Relaxed surfaces of VO7P2 (Fdd2)

Miller indices refer to the conventional cell with roughly a = 15.5 Å, b = 15.6 Å, c = 4.2 Å. A slab's termination, or an adsorbate's site, needn't be the most stable one. Unless it was free, the lattice is the bulk crystal's, which may come from another functional.

A (010) slab (28 O, 8 P and 4 V atoms), relaxed in r2SCAN:
40
Lattice="4.251 0 0 -2.1255 7.751 0 0 0 30.2309" pbc="T T F"
O 3.094 3.207 7.279
P -0.487 3.085 8.556
O 0.638 4.221 8.752
O 0.171 1.779 8.996
O 0.171 7.699 9.189
V 3.858 0.004 9.418
O 2.285 5.889 9.497
O 2.786 3.441 9.822
P 1.679 4.56 9.882
O 1.045 4.505 11.231
O 4.01 0.283 11.305
P 0.473 0.713 12.54
O 1.078 2.067 12.6
O -0.541 7.365 12.795
O -0.931 3.979 13.074
V 0.65 3.965 13.07
O 1.17 5.807 13.642
O 3.713 0.538 13.76
P 0.522 7.108 13.955
O 0.95 3.428 14.957
O -0.113 7.303 15.275
P 1.585 3.233 16.276
O 2.649 4.414 16.472
O 2.232 1.932 16.59
O 0.131 0.103 17.158
V 1.713 0.089 17.162
O 0.522 3.489 17.437
O 0.015 5.942 17.632
P -0.59 4.588 17.692
O 2.947 4.159 18.927
O 2.107 0.628 19.001
P 2.74 0.684 20.35
O 1.722 7.315 20.41
O 3.347 2.013 20.735
V 2.794 3.878 20.814
O 1.232 3.822 21.041
O -0.894 5.653 21.238
O 1.699 0.344 21.48
P -1.552 6.959 21.677
O 2.029 7.082 22.953

A (100) slab (28 O, 8 P and 4 V atoms), relaxed in r2SCAN:
40
Lattice="4.251 0 0 -2.1255 7.7886 0 0 0 30.2159" pbc="T T F"
O -0.792 3.301 7.237
P 2.802 3.088 8.508
O 2.197 1.736 8.843
O 1.675 4.209 8.78
V 1.743 0 9.449
O 0.032 5.89 9.408
O -1.964 7.751 9.421
O -0.482 3.415 9.783
P 0.596 4.57 9.858
O 2.232 0.295 11.282
O 1.15 4.529 11.252
P 1.549 0.73 12.542
O 0.947 2.077 12.597
O -1.659 7.392 12.818
O -0.978 3.96 13.069
V 0.602 3.987 13.069
O 2.595 0.572 13.73
O 0.85 5.868 13.662
P 1.509 7.158 13.955
O 1.084 3.48 14.935
O 2.147 7.375 15.281
P 0.447 3.264 16.26
O -0.593 4.467 16.486
O -0.213 1.974 16.554
O 2.21 0.066 17.147
V 3.79 0.092 17.147
O 1.529 3.498 17.397
O 2.01 5.971 17.619
P 2.612 4.625 17.674
O -0.957 4.19 18.934
O 0.087 0.634 18.964
P 3.784 0.675 20.358
O 0.58 7.309 20.432
O 3.22 1.996 20.808
O 1.224 3.857 20.794
V 2.806 3.894 20.767
O 0.612 0.315 21.436
O -0.992 5.63 21.373
P -0.387 6.982 21.708
O 0.27 7.194 22.979
